V6MnCo (Pm-3)

This crystal was derived from V6RuCo (Pm-3; itself a constructed crystal) by replacing Ru by Mn.

How was it computed?
We optimised the atoms and lattice with plane-wave r2SCAN in VASP, keeping the symmetry. We then ran RPA@r2SCAN (VASP) on the result. For comparison we relaxed it with PBEsol (Quantum ESPRESSO) and the machine-learned potential SevenNet-l3i5.

Computing times, on virtual CPUs of a shared AMD EPYC server
Method | k-points | One run
r2SCAN (VASP) | 8×8×8 | not given
PBEsol (Quantum ESPRESSO) | 8×8×8 | 2.1 min on 4 CPUs
RPA@r2SCAN (VASP) | n/a | not given
SevenNet-l3i5 | n/a | under 1 s on 1 CPU
One run is the wall time to compute the 8-atom cell from scratch, at fixed geometry with those k-points, plus any analysis of its bands, orbitals and charges, which differs between methods. The RPA's time for a cell covers about twenty starts of its program, on the primitive cell and several k-meshes, which count as one run.

The properties listed below are for a state with no moment on Co or Mn. The formation energy's elemental references include antiferromagnetic fcc Mn. The RPA's numerical error is about 5 meV per atom in a crystal with a clear gap and 15 in one without, or at times three times that, so it doesn't resolve smaller differences. Its formation energies count from magnetic elements whose own energies can be 0.1 to 0.2 eV per atom off. The density of states is a broadened average over interpolated bands, and can be 20% or more from the value at the Fermi level itself.

Where are the atoms?
The crystal is cubic (Pm-3). Its primitive cell in extended XYZ format, in Å:
8
Lattice="0 3.2749 -3.2749 0 3.2749 3.2749 4.6313 0 0" pbc="T T T"
V 2.316 0.822 -0.822
V 2.316 2.453 -2.453
V 0 2.46 -0.815
V 0 4.09 0.815
V 1.163 1.637 1.637
V 3.469 1.637 1.637
Co 0 0 0
Mn 2.316 3.275 0

What is known of its stability?
At 0 K, SevenNet-l3i5 finds no imaginary vibration in a supercell of 64 atoms.

What does the calculation predict?
Formation energy (eV/atom): r2SCAN gives −0.099, PBEsol gives −0.188, RPA@r2SCAN gives −0.140, SevenNet-l3i5 gives −0.207
Volume per atom (Å³): r2SCAN gives 12.42, PBEsol gives 12.15, SevenNet-l3i5 gives 12.60
Bulk modulus (GPa): SevenNet-l3i5 gives 220
Density of states at E_F (states/eV per atom): r2SCAN gives 0.87, PBEsol gives 0.92

It has no band gap in r2SCAN, and the states at the Fermi level are mainly V d.